Relaxed surfaces of Co10Ni3Si30 (R-3m)

Miller indices refer to the conventional cell with roughly a = 3.8 Å, c = 137.9 Å. A slab's termination, or an adsorbate's site, needn't be the most stable one. Unless it was free, the lattice is the bulk crystal's, which may come from another functional.

A (0001) slab (10 Co, 3 Ni and 30 Si atoms), relaxed in r2SCAN:
43
Lattice="3.7648 0 0 -1.8824 3.2604 0 0 0 57.6425" pbc="T T F"
Si 0 0 7.051
Si 1.882 1.087 8.044
Si 0 0 9.622
Co 1.882 1.087 10.357
Si 0 2.174 11.094
Si 1.882 1.087 12.641
Ni 0 2.174 13.439
Si 0 0 14.244
Si 0 2.174 15.804
Co 0 0 16.502
Si 1.882 1.087 17.307
Si 0 0 18.823
Co 1.882 1.087 19.592
Si 0 2.174 20.367
Si 1.882 1.087 21.896
Co 0 2.174 22.669
Si 0 0 23.431
Si 0 2.174 24.956
Co 0 0 25.751
Si 1.882 1.087 26.461
Si 0 0 28.013
Ni 1.882 1.087 28.821
Si 0 2.174 29.63
Si 1.882 1.087 31.182
Co 0 2.174 31.891
Si 0 0 32.687
Si 0 2.174 34.212
Co 0 0 34.974
Si 1.882 1.087 35.746
Si 0 0 37.276
Co 1.882 1.087 38.05
Si 0 2.174 38.819
Si 1.882 1.087 40.336
Co 0 2.174 41.14
Si 0 0 41.838
Si 0 2.174 43.399
Ni 0 0 44.203
Si 1.882 1.087 45.001
Si 0 0 46.549
Co 1.882 1.087 47.285
Si 0 2.174 48.02
Si 1.882 1.087 49.598
Si 0 2.174 50.592

A (0001) slab with H added as an adsorbate (30 Co, 1 H, 9 Ni and 90 Si atoms), relaxed in r2SCAN with the first 117 atoms held:
130
Lattice="0 6.5209 0 -5.6472 3.2604 0 0 0 57.6425" pbc="T T F"
Si 0 0 5.801
Si -1.882 3.26 5.801
Si -3.765 6.521 5.801
Si -1.882 1.087 6.794
Si -3.765 4.347 6.794
Si 0 4.347 6.794
Si 0 0 8.372
Si -1.882 3.26 8.372
Si -3.765 6.521 8.372
Co -1.882 1.087 9.107
Co -3.765 4.347 9.107
Co 0 4.347 9.107
Si -3.765 2.174 9.844
Si 0 2.174 9.844
Si -1.882 5.434 9.844
Si -1.882 1.087 11.391
Si -3.765 4.347 11.391
Si 0 4.347 11.391
Ni -3.765 2.174 12.189
Ni 0 2.174 12.189
Ni -1.882 5.434 12.189
Si 0 0 12.994
Si -1.882 3.26 12.994
Si -3.765 6.521 12.994
Si -3.765 2.174 14.554
Si 0 2.174 14.554
Si -1.882 5.434 14.554
Co 0 0 15.252
Co -1.882 3.26 15.252
Co -3.765 6.521 15.252
Si -1.882 1.087 16.057
Si -3.765 4.347 16.057
Si 0 4.347 16.057
Si 0 0 17.573
Si -1.882 3.26 17.573
Si -3.765 6.521 17.573
Co -1.882 1.087 18.342
Co -3.765 4.347 18.342
Co 0 4.347 18.342
Si -3.765 2.174 19.117
Si 0 2.174 19.117
Si -1.882 5.434 19.117
Si -1.882 1.087 20.646
Si -3.765 4.347 20.646
Si 0 4.347 20.646
Co -3.765 2.174 21.419
Co 0 2.174 21.419
Co -1.882 5.434 21.419
Si 0 0 22.181
Si -1.882 3.26 22.181
Si -3.765 6.521 22.181
Si -3.765 2.174 23.706
Si 0 2.174 23.706
Si -1.882 5.434 23.706
Co 0 0 24.501
Co -1.882 3.26 24.501
Co -3.765 6.521 24.501
Si -1.882 1.087 25.211
Si -3.765 4.347 25.211
Si 0 4.347 25.211
Si 0 0 26.763
Si -1.882 3.26 26.763
Si -3.765 6.521 26.763
Ni -1.882 1.087 27.571
Ni -3.765 4.347 27.571
Ni 0 4.347 27.571
Si -3.765 2.174 28.38
Si 0 2.174 28.38
Si -1.882 5.434 28.38
Si -1.882 1.087 29.932
Si -3.765 4.347 29.932
Si 0 4.347 29.932
Co -3.765 2.174 30.641
Co 0 2.174 30.641
Co -1.882 5.434 30.641
Si 0 0 31.437
Si -1.882 3.26 31.437
Si -3.765 6.521 31.437
Si -3.765 2.174 32.962
Si 0 2.174 32.962
Si -1.882 5.434 32.962
Co 0 0 33.724
Co -1.882 3.26 33.724
Co -3.765 6.521 33.724
Si -1.882 1.087 34.496
Si -3.765 4.347 34.496
Si 0 4.347 34.496
Si 0 0 36.026
Si -1.882 3.26 36.026
Si -3.765 6.521 36.026
Co -1.882 1.087 36.8
Co -3.765 4.347 36.8
Co 0 4.347 36.8
Si -3.765 2.174 37.569
Si 0 2.174 37.569
Si -1.882 5.434 37.569
Si -1.882 1.087 39.086
Si -3.765 4.347 39.086
Si 0 4.347 39.086
Co -3.765 2.174 39.89
Co 0 2.174 39.89
Co -1.882 5.434 39.89
Si 0 0 40.588
Si -1.882 3.26 40.588
Si -3.765 6.521 40.588
Si -3.765 2.174 42.149
Si 0 2.174 42.149
Si -1.882 5.434 42.149
Ni 0 0 42.953
Ni -1.882 3.26 42.953
Ni -3.765 6.521 42.953
Si -1.882 1.087 43.751
Si -3.765 4.347 43.751
Si 0 4.347 43.751
Si 0 0 45.299
Si -1.882 3.26 45.299
Si -3.765 6.521 45.299
Co -1.879 1.089 46.07
Co -3.768 4.349 46.07
Co 0 4.343 46.07
Si 0 2.174 46.585
Si -3.765 2.174 46.801
Si -1.882 5.434 46.801
Si -3.761 4.345 48.386
Si 0 4.351 48.386
Si -1.886 7.606 48.386
Si 0 2.174 49.328
Si -3.765 2.174 49.381
Si -1.882 5.434 49.381
H 0 2.174 50.822

A (0001) slab with S added as an adsorbate (30 Co, 9 Ni, 1 S and 90 Si atoms), relaxed in r2SCAN with the first 117 atoms held:
130
Lattice="0 6.5209 0 -5.6472 3.2604 0 0 0 57.6425" pbc="T T F"
Si 0 0 5.801
Si -1.882 3.26 5.801
Si -3.765 6.521 5.801
Si -1.882 1.087 6.794
Si -3.765 4.347 6.794
Si 0 4.347 6.794
Si 0 0 8.372
Si -1.882 3.26 8.372
Si -3.765 6.521 8.372
Co -1.882 1.087 9.107
Co -3.765 4.347 9.107
Co 0 4.347 9.107
Si -3.765 2.174 9.844
Si 0 2.174 9.844
Si -1.882 5.434 9.844
Si -1.882 1.087 11.391
Si -3.765 4.347 11.391
Si 0 4.347 11.391
Ni -3.765 2.174 12.189
Ni 0 2.174 12.189
Ni -1.882 5.434 12.189
Si 0 0 12.994
Si -1.882 3.26 12.994
Si -3.765 6.521 12.994
Si -3.765 2.174 14.554
Si 0 2.174 14.554
Si -1.882 5.434 14.554
Co 0 0 15.252
Co -1.882 3.26 15.252
Co -3.765 6.521 15.252
Si -1.882 1.087 16.057
Si -3.765 4.347 16.057
Si 0 4.347 16.057
Si 0 0 17.573
Si -1.882 3.26 17.573
Si -3.765 6.521 17.573
Co -1.882 1.087 18.342
Co -3.765 4.347 18.342
Co 0 4.347 18.342
Si -3.765 2.174 19.117
Si 0 2.174 19.117
Si -1.882 5.434 19.117
Si -1.882 1.087 20.646
Si -3.765 4.347 20.646
Si 0 4.347 20.646
Co -3.765 2.174 21.419
Co 0 2.174 21.419
Co -1.882 5.434 21.419
Si 0 0 22.181
Si -1.882 3.26 22.181
Si -3.765 6.521 22.181
Si -3.765 2.174 23.706
Si 0 2.174 23.706
Si -1.882 5.434 23.706
Co 0 0 24.501
Co -1.882 3.26 24.501
Co -3.765 6.521 24.501
Si -1.882 1.087 25.211
Si -3.765 4.347 25.211
Si 0 4.347 25.211
Si 0 0 26.763
Si -1.882 3.26 26.763
Si -3.765 6.521 26.763
Ni -1.882 1.087 27.571
Ni -3.765 4.347 27.571
Ni 0 4.347 27.571
Si -3.765 2.174 28.38
Si 0 2.174 28.38
Si -1.882 5.434 28.38
Si -1.882 1.087 29.932
Si -3.765 4.347 29.932
Si 0 4.347 29.932
Co -3.765 2.174 30.641
Co 0 2.174 30.641
Co -1.882 5.434 30.641
Si 0 0 31.437
Si -1.882 3.26 31.437
Si -3.765 6.521 31.437
Si -3.765 2.174 32.962
Si 0 2.174 32.962
Si -1.882 5.434 32.962
Co 0 0 33.724
Co -1.882 3.26 33.724
Co -3.765 6.521 33.724
Si -1.882 1.087 34.496
Si -3.765 4.347 34.496
Si 0 4.347 34.496
Si 0 0 36.026
Si -1.882 3.26 36.026
Si -3.765 6.521 36.026
Co -1.882 1.087 36.8
Co -3.765 4.347 36.8
Co 0 4.347 36.8
Si -3.765 2.174 37.569
Si 0 2.174 37.569
Si -1.882 5.434 37.569
Si -1.882 1.087 39.086
Si -3.765 4.347 39.086
Si 0 4.347 39.086
Co -3.765 2.174 39.89
Co 0 2.174 39.89
Co -1.882 5.434 39.89
Si 0 0 40.588
Si -1.882 3.26 40.588
Si -3.765 6.521 40.588
Si -3.765 2.174 42.149
Si 0 2.174 42.149
Si -1.882 5.434 42.149
Ni 0 0 42.953
Ni -1.882 3.26 42.953
Ni -3.765 6.521 42.953
Si -1.882 1.087 43.751
Si -3.765 4.347 43.751
Si 0 4.347 43.751
Si 0 0 45.299
Si -1.882 3.26 45.299
Si -3.765 6.521 45.299
Co -1.872 1.093 46.055
Co 0 4.335 46.055
Co -3.774 4.353 46.052
Si -5.646 5.433 46.655
Si -3.765 2.174 46.811
Si -1.883 5.434 46.811
Si -1.881 1.094 48.377
Si -0.005 4.343 48.377
Si -3.777 4.354 48.374
Si -3.771 2.178 49.363
Si -1.889 5.437 49.363
Si -0.007 2.178 49.471
S -5.64 5.43 51.458

A (0001) slab with S added as an adsorbate (30 Co, 9 Ni, 1 S and 90 Si atoms), relaxed in r2SCAN with the first 117 atoms held:
130
Lattice="0 6.5209 0 -5.6472 3.2604 0 0 0 57.6425" pbc="T T F"
Si 0 0 5.801
Si -1.882 3.26 5.801
Si -3.765 6.521 5.801
Si -1.882 1.087 6.794
Si -3.765 4.347 6.794
Si 0 4.347 6.794
Si 0 0 8.372
Si -1.882 3.26 8.372
Si -3.765 6.521 8.372
Co -1.882 1.087 9.107
Co -3.765 4.347 9.107
Co 0 4.347 9.107
Si -3.765 2.174 9.844
Si 0 2.174 9.844
Si -1.882 5.434 9.844
Si -1.882 1.087 11.391
Si -3.765 4.347 11.391
Si 0 4.347 11.391
Ni -3.765 2.174 12.189
Ni 0 2.174 12.189
Ni -1.882 5.434 12.189
Si 0 0 12.994
Si -1.882 3.26 12.994
Si -3.765 6.521 12.994
Si -3.765 2.174 14.554
Si 0 2.174 14.554
Si -1.882 5.434 14.554
Co 0 0 15.252
Co -1.882 3.26 15.252
Co -3.765 6.521 15.252
Si -1.882 1.087 16.057
Si -3.765 4.347 16.057
Si 0 4.347 16.057
Si 0 0 17.573
Si -1.882 3.26 17.573
Si -3.765 6.521 17.573
Co -1.882 1.087 18.342
Co -3.765 4.347 18.342
Co 0 4.347 18.342
Si -3.765 2.174 19.117
Si 0 2.174 19.117
Si -1.882 5.434 19.117
Si -1.882 1.087 20.646
Si -3.765 4.347 20.646
Si 0 4.347 20.646
Co -3.765 2.174 21.419
Co 0 2.174 21.419
Co -1.882 5.434 21.419
Si 0 0 22.181
Si -1.882 3.26 22.181
Si -3.765 6.521 22.181
Si -3.765 2.174 23.706
Si 0 2.174 23.706
Si -1.882 5.434 23.706
Co 0 0 24.501
Co -1.882 3.26 24.501
Co -3.765 6.521 24.501
Si -1.882 1.087 25.211
Si -3.765 4.347 25.211
Si 0 4.347 25.211
Si 0 0 26.763
Si -1.882 3.26 26.763
Si -3.765 6.521 26.763
Ni -1.882 1.087 27.571
Ni -3.765 4.347 27.571
Ni 0 4.347 27.571
Si -3.765 2.174 28.38
Si 0 2.174 28.38
Si -1.882 5.434 28.38
Si -1.882 1.087 29.932
Si -3.765 4.347 29.932
Si 0 4.347 29.932
Co -3.765 2.174 30.641
Co 0 2.174 30.641
Co -1.882 5.434 30.641
Si 0 0 31.437
Si -1.882 3.26 31.437
Si -3.765 6.521 31.437
Si -3.765 2.174 32.962
Si 0 2.174 32.962
Si -1.882 5.434 32.962
Co 0 0 33.724
Co -1.882 3.26 33.724
Co -3.765 6.521 33.724
Si -1.882 1.087 34.496
Si -3.765 4.347 34.496
Si 0 4.347 34.496
Si 0 0 36.026
Si -1.882 3.26 36.026
Si -3.765 6.521 36.026
Co -1.882 1.087 36.8
Co -3.765 4.347 36.8
Co 0 4.347 36.8
Si -3.765 2.174 37.569
Si 0 2.174 37.569
Si -1.882 5.434 37.569
Si -1.882 1.087 39.086
Si -3.765 4.347 39.086
Si 0 4.347 39.086
Co -3.765 2.174 39.89
Co 0 2.174 39.89
Co -1.882 5.434 39.89
Si 0 0 40.588
Si -1.882 3.26 40.588
Si -3.765 6.521 40.588
Si -3.765 2.174 42.149
Si 0 2.174 42.149
Si -1.882 5.434 42.149
Ni 0 0 42.953
Ni -1.882 3.26 42.953
Ni -3.765 6.521 42.953
Si -1.882 1.087 43.751
Si -3.765 4.347 43.751
Si 0 4.347 43.751
Si 0 0 45.299
Si -1.882 3.26 45.299
Si -3.765 6.521 45.299
Co -1.866 1.078 45.99
Co -3.75 4.32 46.012
Co -0.003 4.346 46.163
Si -0.001 2.143 46.689
Si -3.754 2.175 46.793
Si -1.897 5.472 46.812
Si -3.861 4.531 48.239
Si -2.113 1.355 48.329
Si -0.099 4.699 48.553
Si -0.176 2.408 49.259
Si -2.124 5.753 49.343
Si -4.293 2.909 49.857
S -5.482 4.509 51.023

A (0001) slab (30 Co, 9 Ni and 90 Si atoms), relaxed in HSE06+D4 with the first 117 atoms held:
129
Lattice="0 6.5209 0 -5.6472 3.2604 0 0 0 57.6425" pbc="T T F"
Si 0 0 5.801
Si -1.882 3.26 5.801
Si -3.765 6.521 5.801
Si -1.882 1.087 6.794
Si -3.765 4.347 6.794
Si 0 4.347 6.794
Si 0 0 8.372
Si -1.882 3.26 8.372
Si -3.765 6.521 8.372
Co -1.882 1.087 9.107
Co -3.765 4.347 9.107
Co 0 4.347 9.107
Si -3.765 2.174 9.844
Si 0 2.174 9.844
Si -1.882 5.434 9.844
Si -1.882 1.087 11.391
Si -3.765 4.347 11.391
Si 0 4.347 11.391
Ni -3.765 2.174 12.189
Ni 0 2.174 12.189
Ni -1.882 5.434 12.189
Si 0 0 12.994
Si -1.882 3.26 12.994
Si -3.765 6.521 12.994
Si -3.765 2.174 14.554
Si 0 2.174 14.554
Si -1.882 5.434 14.554
Co 0 0 15.252
Co -1.882 3.26 15.252
Co -3.765 6.521 15.252
Si -1.882 1.087 16.057
Si -3.765 4.347 16.057
Si 0 4.347 16.057
Si 0 0 17.573
Si -1.882 3.26 17.573
Si -3.765 6.521 17.573
Co -1.882 1.087 18.342
Co -3.765 4.347 18.342
Co 0 4.347 18.342
Si -3.765 2.174 19.117
Si 0 2.174 19.117
Si -1.882 5.434 19.117
Si -1.882 1.087 20.646
Si -3.765 4.347 20.646
Si 0 4.347 20.646
Co -3.765 2.174 21.419
Co 0 2.174 21.419
Co -1.882 5.434 21.419
Si 0 0 22.181
Si -1.882 3.26 22.181
Si -3.765 6.521 22.181
Si -3.765 2.174 23.706
Si 0 2.174 23.706
Si -1.882 5.434 23.706
Co 0 0 24.501
Co -1.882 3.26 24.501
Co -3.765 6.521 24.501
Si -1.882 1.087 25.211
Si -3.765 4.347 25.211
Si 0 4.347 25.211
Si 0 0 26.763
Si -1.882 3.26 26.763
Si -3.765 6.521 26.763
Ni -1.882 1.087 27.571
Ni -3.765 4.347 27.571
Ni 0 4.347 27.571
Si -3.765 2.174 28.38
Si 0 2.174 28.38
Si -1.882 5.434 28.38
Si -1.882 1.087 29.932
Si -3.765 4.347 29.932
Si 0 4.347 29.932
Co -3.765 2.174 30.641
Co 0 2.174 30.641
Co -1.882 5.434 30.641
Si 0 0 31.437
Si -1.882 3.26 31.437
Si -3.765 6.521 31.437
Si -3.765 2.174 32.962
Si 0 2.174 32.962
Si -1.882 5.434 32.962
Co 0 0 33.724
Co -1.882 3.26 33.724
Co -3.765 6.521 33.724
Si -1.882 1.087 34.496
Si -3.765 4.347 34.496
Si 0 4.347 34.496
Si 0 0 36.026
Si -1.882 3.26 36.026
Si -3.765 6.521 36.026
Co -1.882 1.087 36.8
Co -3.765 4.347 36.8
Co 0 4.347 36.8
Si -3.765 2.174 37.569
Si 0 2.174 37.569
Si -1.882 5.434 37.569
Si -1.882 1.087 39.086
Si -3.765 4.347 39.086
Si 0 4.347 39.086
Co -3.765 2.174 39.89
Co 0 2.174 39.89
Co -1.882 5.434 39.89
Si 0 0 40.588
Si -1.882 3.26 40.588
Si -3.765 6.521 40.588
Si -3.765 2.174 42.149
Si 0 2.174 42.149
Si -1.882 5.434 42.149
Ni 0 0 42.953
Ni -1.882 3.26 42.953
Ni -3.765 6.521 42.953
Si -1.882 1.087 43.751
Si -3.765 4.347 43.751
Si 0 4.347 43.751
Si 0 0 45.299
Si -1.882 3.26 45.299
Si -3.765 6.521 45.299
Co -1.882 1.087 46.001
Co -3.765 4.347 46.001
Co 0 4.347 46.001
Si -3.765 2.174 46.714
Si 0 2.174 46.714
Si -1.882 5.434 46.714
Si -1.882 1.087 48.291
Si -3.765 4.347 48.291
Si 0 4.347 48.291
Si -3.765 2.174 49.274
Si 0 2.174 49.274
Si -1.882 5.434 49.274

A (0001) slab with H added as an adsorbate (30 Co, 1 H, 9 Ni and 90 Si atoms), relaxed in HSE06+D4 with the first 117 atoms held:
130
Lattice="0 6.5209 0 -5.6472 3.2604 0 0 0 57.6425" pbc="T T F"
Si 0 0 5.801
Si -1.882 3.26 5.801
Si -3.765 6.521 5.801
Si -1.882 1.087 6.794
Si -3.765 4.347 6.794
Si 0 4.347 6.794
Si 0 0 8.372
Si -1.882 3.26 8.372
Si -3.765 6.521 8.372
Co -1.882 1.087 9.107
Co -3.765 4.347 9.107
Co 0 4.347 9.107
Si -3.765 2.174 9.844
Si 0 2.174 9.844
Si -1.882 5.434 9.844
Si -1.882 1.087 11.391
Si -3.765 4.347 11.391
Si 0 4.347 11.391
Ni -3.765 2.174 12.189
Ni 0 2.174 12.189
Ni -1.882 5.434 12.189
Si 0 0 12.994
Si -1.882 3.26 12.994
Si -3.765 6.521 12.994
Si -3.765 2.174 14.554
Si 0 2.174 14.554
Si -1.882 5.434 14.554
Co 0 0 15.252
Co -1.882 3.26 15.252
Co -3.765 6.521 15.252
Si -1.882 1.087 16.057
Si -3.765 4.347 16.057
Si 0 4.347 16.057
Si 0 0 17.573
Si -1.882 3.26 17.573
Si -3.765 6.521 17.573
Co -1.882 1.087 18.342
Co -3.765 4.347 18.342
Co 0 4.347 18.342
Si -3.765 2.174 19.117
Si 0 2.174 19.117
Si -1.882 5.434 19.117
Si -1.882 1.087 20.646
Si -3.765 4.347 20.646
Si 0 4.347 20.646
Co -3.765 2.174 21.419
Co 0 2.174 21.419
Co -1.882 5.434 21.419
Si 0 0 22.181
Si -1.882 3.26 22.181
Si -3.765 6.521 22.181
Si -3.765 2.174 23.706
Si 0 2.174 23.706
Si -1.882 5.434 23.706
Co 0 0 24.501
Co -1.882 3.26 24.501
Co -3.765 6.521 24.501
Si -1.882 1.087 25.211
Si -3.765 4.347 25.211
Si 0 4.347 25.211
Si 0 0 26.763
Si -1.882 3.26 26.763
Si -3.765 6.521 26.763
Ni -1.882 1.087 27.571
Ni -3.765 4.347 27.571
Ni 0 4.347 27.571
Si -3.765 2.174 28.38
Si 0 2.174 28.38
Si -1.882 5.434 28.38
Si -1.882 1.087 29.932
Si -3.765 4.347 29.932
Si 0 4.347 29.932
Co -3.765 2.174 30.641
Co 0 2.174 30.641
Co -1.882 5.434 30.641
Si 0 0 31.437
Si -1.882 3.26 31.437
Si -3.765 6.521 31.437
Si -3.765 2.174 32.962
Si 0 2.174 32.962
Si -1.882 5.434 32.962
Co 0 0 33.724
Co -1.882 3.26 33.724
Co -3.765 6.521 33.724
Si -1.882 1.087 34.496
Si -3.765 4.347 34.496
Si 0 4.347 34.496
Si 0 0 36.026
Si -1.882 3.26 36.026
Si -3.765 6.521 36.026
Co -1.882 1.087 36.8
Co -3.765 4.347 36.8
Co 0 4.347 36.8
Si -3.765 2.174 37.569
Si 0 2.174 37.569
Si -1.882 5.434 37.569
Si -1.882 1.087 39.086
Si -3.765 4.347 39.086
Si 0 4.347 39.086
Co -3.765 2.174 39.89
Co 0 2.174 39.89
Co -1.882 5.434 39.89
Si 0 0 40.588
Si -1.882 3.26 40.588
Si -3.765 6.521 40.588
Si -3.765 2.174 42.149
Si 0 2.174 42.149
Si -1.882 5.434 42.149
Ni 0 0 42.953
Ni -1.882 3.26 42.953
Ni -3.765 6.521 42.953
Si -1.882 1.087 43.751
Si -3.765 4.347 43.751
Si 0 4.347 43.751
Si 0 0 45.299
Si -1.882 3.26 45.299
Si -3.765 6.521 45.299
Co -1.874 1.092 46.032
Co 0 4.338 46.032
Co -3.773 4.352 46.032
Si 0 2.174 46.529
Si -3.765 2.174 46.737
Si -1.882 5.434 46.737
Si -1.882 1.087 48.322
Si -3.765 4.348 48.322
Si 0 4.347 48.322
Si -3.765 2.174 49.318
Si 0 2.174 49.264
Si -1.882 5.434 49.318
H 0 2.174 50.754

A (0001) slab with S added as an adsorbate (30 Co, 9 Ni, 1 S and 90 Si atoms), relaxed in HSE06+D4 with the first 117 atoms held:
130
Lattice="0 6.5209 0 -5.6472 3.2604 0 0 0 57.6425" pbc="T T F"
Si 0 0 5.801
Si -1.882 3.26 5.801
Si -3.765 6.521 5.801
Si -1.882 1.087 6.794
Si -3.765 4.347 6.794
Si 0 4.347 6.794
Si 0 0 8.372
Si -1.882 3.26 8.372
Si -3.765 6.521 8.372
Co -1.882 1.087 9.107
Co -3.765 4.347 9.107
Co 0 4.347 9.107
Si -3.765 2.174 9.844
Si 0 2.174 9.844
Si -1.882 5.434 9.844
Si -1.882 1.087 11.391
Si -3.765 4.347 11.391
Si 0 4.347 11.391
Ni -3.765 2.174 12.189
Ni 0 2.174 12.189
Ni -1.882 5.434 12.189
Si 0 0 12.994
Si -1.882 3.26 12.994
Si -3.765 6.521 12.994
Si -3.765 2.174 14.554
Si 0 2.174 14.554
Si -1.882 5.434 14.554
Co 0 0 15.252
Co -1.882 3.26 15.252
Co -3.765 6.521 15.252
Si -1.882 1.087 16.057
Si -3.765 4.347 16.057
Si 0 4.347 16.057
Si 0 0 17.573
Si -1.882 3.26 17.573
Si -3.765 6.521 17.573
Co -1.882 1.087 18.342
Co -3.765 4.347 18.342
Co 0 4.347 18.342
Si -3.765 2.174 19.117
Si 0 2.174 19.117
Si -1.882 5.434 19.117
Si -1.882 1.087 20.646
Si -3.765 4.347 20.646
Si 0 4.347 20.646
Co -3.765 2.174 21.419
Co 0 2.174 21.419
Co -1.882 5.434 21.419
Si 0 0 22.181
Si -1.882 3.26 22.181
Si -3.765 6.521 22.181
Si -3.765 2.174 23.706
Si 0 2.174 23.706
Si -1.882 5.434 23.706
Co 0 0 24.501
Co -1.882 3.26 24.501
Co -3.765 6.521 24.501
Si -1.882 1.087 25.211
Si -3.765 4.347 25.211
Si 0 4.347 25.211
Si 0 0 26.763
Si -1.882 3.26 26.763
Si -3.765 6.521 26.763
Ni -1.882 1.087 27.571
Ni -3.765 4.347 27.571
Ni 0 4.347 27.571
Si -3.765 2.174 28.38
Si 0 2.174 28.38
Si -1.882 5.434 28.38
Si -1.882 1.087 29.932
Si -3.765 4.347 29.932
Si 0 4.347 29.932
Co -3.765 2.174 30.641
Co 0 2.174 30.641
Co -1.882 5.434 30.641
Si 0 0 31.437
Si -1.882 3.26 31.437
Si -3.765 6.521 31.437
Si -3.765 2.174 32.962
Si 0 2.174 32.962
Si -1.882 5.434 32.962
Co 0 0 33.724
Co -1.882 3.26 33.724
Co -3.765 6.521 33.724
Si -1.882 1.087 34.496
Si -3.765 4.347 34.496
Si 0 4.347 34.496
Si 0 0 36.026
Si -1.882 3.26 36.026
Si -3.765 6.521 36.026
Co -1.882 1.087 36.8
Co -3.765 4.347 36.8
Co 0 4.347 36.8
Si -3.765 2.174 37.569
Si 0 2.174 37.569
Si -1.882 5.434 37.569
Si -1.882 1.087 39.086
Si -3.765 4.347 39.086
Si 0 4.347 39.086
Co -3.765 2.174 39.89
Co 0 2.174 39.89
Co -1.882 5.434 39.89
Si 0 0 40.588
Si -1.882 3.26 40.588
Si -3.765 6.521 40.588
Si -3.765 2.174 42.149
Si 0 2.174 42.149
Si -1.882 5.434 42.149
Ni 0 0 42.953
Ni -1.882 3.26 42.953
Ni -3.765 6.521 42.953
Si -1.882 1.087 43.751
Si -3.765 4.347 43.751
Si 0 4.347 43.751
Si 0 0 45.299
Si -1.882 3.26 45.299
Si -3.765 6.521 45.299
Co -3.75 4.318 45.967
Co -1.861 7.594 45.954
Co -0.004 4.343 46.111
Si 0 2.142 46.643
Si -3.763 2.175 46.732
Si -1.9 5.464 46.746
Si -3.873 4.562 48.167
Si -2.159 1.389 48.272
Si -0.122 4.739 48.465
Si -0.231 2.462 49.156
Si -2.152 5.797 49.29
Si -4.324 2.947 49.763
S -5.519 4.545 50.895
